Relaxed crystal structures

SrPb2 (P-3m1), relaxed in r2SCAN:
{"group": "P-3m1", "cell": {"a": 4.799, "c": 5.277}, "sites": [["Sr", "1a", 0, 0, 0], ["Pb", "2d", "1/3", "2/3", 0.3724]]}

SrPb2 (Pnma), relaxed in r2SCAN:
{"group": "Pnma", "cell": {"a": 9.829, "b": 7.152, "c": 12.013}, "sites": [["Sr", "4c", 0.019, 0.25, 0.6845], ["Sr", "4c", 0.8672, 0.25, 0.0904], ["Pb", "4c", 0.4564, 0.25, 0.1053], ["Pb", "4c", 0.196, 0.25, 0.9374], ["Pb", "8d", 0.1903, 0.0323, 0.1607]]}

Sr2Pb (P-62m), relaxed in r2SCAN:
{"group": "P-62m", "cell": {"a": 8.887, "c": 5.203}, "sites": [["Sr", "3f", 0.2566, 0, 0], ["Sr", "3g", 0.5833, 0, 0.5], ["Pb", "2c", "1/3", "2/3", 0], ["Pb", "1b", 0, 0, 0.5]]}

Sr2Pb (Pnma), relaxed in r2SCAN:
{"group": "Pnma", "cell": {"a": 8.932, "b": 5.256, "c": 20.226}, "sites": [["Sr", "4c", 0.4861, 0.25, 0.0713], ["Sr", "4c", 0.3662, 0.25, 0.3458], ["Sr", "4c", 0.8549, 0.25, 0.9351], ["Sr", "4c", 0.4706, 0.25, 0.7765], ["Pb", "4c", 0.2306, 0.25, 0.1898], ["Pb", "4c", 0.2574, 0.25, 0.9372]]}

Sr2Pb (Cmce), relaxed in r2SCAN:
{"group": "Cmce", "cell": {"a": 11.572, "b": 19.525, "c": 8.167}, "sites": [["Sr", "8f", 0, 0.7709, 0.0255], ["Sr", "8d", 0.2001, 0, 0], ["Sr", "8f", 0, 0.9169, 0.3438], ["Sr", "8e", 0.25, 0.1696, 0.25], ["Pb", "8f", 0, 0.5857, 0.255], ["Pb", "8e", 0.25, 0.8389, 0.25]]}

Sr2Pb (C2/m), relaxed in r2SCAN:
{"group": "C2/m", "cell": {"a": 30.268, "b": 5.607, "c": 8.093, "beta": 89.95}, "sites": [["Sr", "2a", 0, 0, 0], ["Sr", "2c", 0, 0, 0.5], ["Sr", "4i", 0.6499, 0, 0.0156], ["Sr", "4i", 0.6836, 0, 0.5144], ["Sr", "4i", 0.5583, 0, 0.706], ["Sr", "4i", 0.1105, 0, 0.3061], ["Sr", "4i", 0.2231, 0, 0.825], ["Pb", "4i", 0.5516, 0, 0.2548], ["Pb", "4i", 0.1141, 0, 0.7527], ["Pb", "4i", 0.219, 0, 0.2528]]}
